Relaxed surfaces of MgBe2Se3 (Cmc21)

Miller indices refer to the conventional cell with roughly a = 11.5 Å, b = 6.6 Å, c = 6.2 Å. A slab's termination, or an adsorbate's site, needn't be the most stable one. Unless it was free, the lattice is the bulk crystal's, which may come from another functional.

A (110) slab (8 Be, 4 Mg and 12 Se atoms), relaxed in r2SCAN:
24
Lattice="6.1967 0 0 0 6.6458 0 0 0 23.9368" pbc="T T F"
Se 2.212 5.204 7.052
Se 5.69 1.067 7.218
Mg 3.232 0.767 7.588
Be 0.232 5.742 7.642
Se 5.311 4.311 8.852
Be 3.033 4.424 8.953
Be 6.172 2.219 9.063
Se 2.224 2.356 9.301
Se 2.471 5.67 10.786
Be 3.064 1.194 11.03
Se 5.316 1.352 10.984
Mg 6.096 5.551 10.981
Be 6.162 2.124 12.906
Se 2.218 1.967 12.952
Mg 2.998 4.414 12.956
Se 5.57 4.295 13.151
Se 5.322 0.963 14.636
Be 3.073 1.1 14.874
Be 6.131 5.541 14.984
Se 2.213 5.654 15.084
Mg 0.134 2.552 16.349
Be 3.33 4.223 16.295
Se 2.592 2.252 16.719
Se 5.311 4.76 16.884

A (100) slab (12 Be, 6 Mg and 18 Se atoms), relaxed in r2SCAN with the first 20 atoms held:
36
Lattice="6.1967 0 0 0 6.6466 0 0 0 30.1134" pbc="T T F"
Be 0.012 1.067 11.278
Be 3.11 5.58 11.278
Se 2.255 0.993 11.443
Se 5.353 5.654 11.443
Se 5.353 2.331 12.915
Se 2.255 4.316 12.915
Be 3.11 2.257 13.08
Be 0.012 4.39 13.08
Mg 6.163 1.165 15.057
Se 2.533 1.355 15.057
Se 5.632 5.291 15.057
Mg 3.064 5.481 15.057
Be 3.11 2.257 17.033
Be 0.012 4.39 17.033
Se 5.353 2.331 17.198
Se 2.255 4.316 17.198
Se 2.255 0.993 18.67
Se 5.353 5.654 18.67
Be 0.012 1.067 18.836
Be 3.11 5.58 18.836
Se 2.261 1.027 7.087
Se 5.36 5.62 7.087
Be 0.255 0.681 7.741
Be 3.354 5.966 7.741
Mg 3.026 2.138 9.24
Mg 6.124 4.509 9.24
Se 5.618 1.98 9.298
Se 2.52 4.667 9.298
Se 5.618 1.98 20.815
Se 2.52 4.667 20.815
Mg 3.026 2.138 20.874
Mg 6.124 4.509 20.874
Be 0.255 0.681 22.373
Be 3.354 5.966 22.373
Se 2.261 1.027 23.027
Se 5.36 5.62 23.027
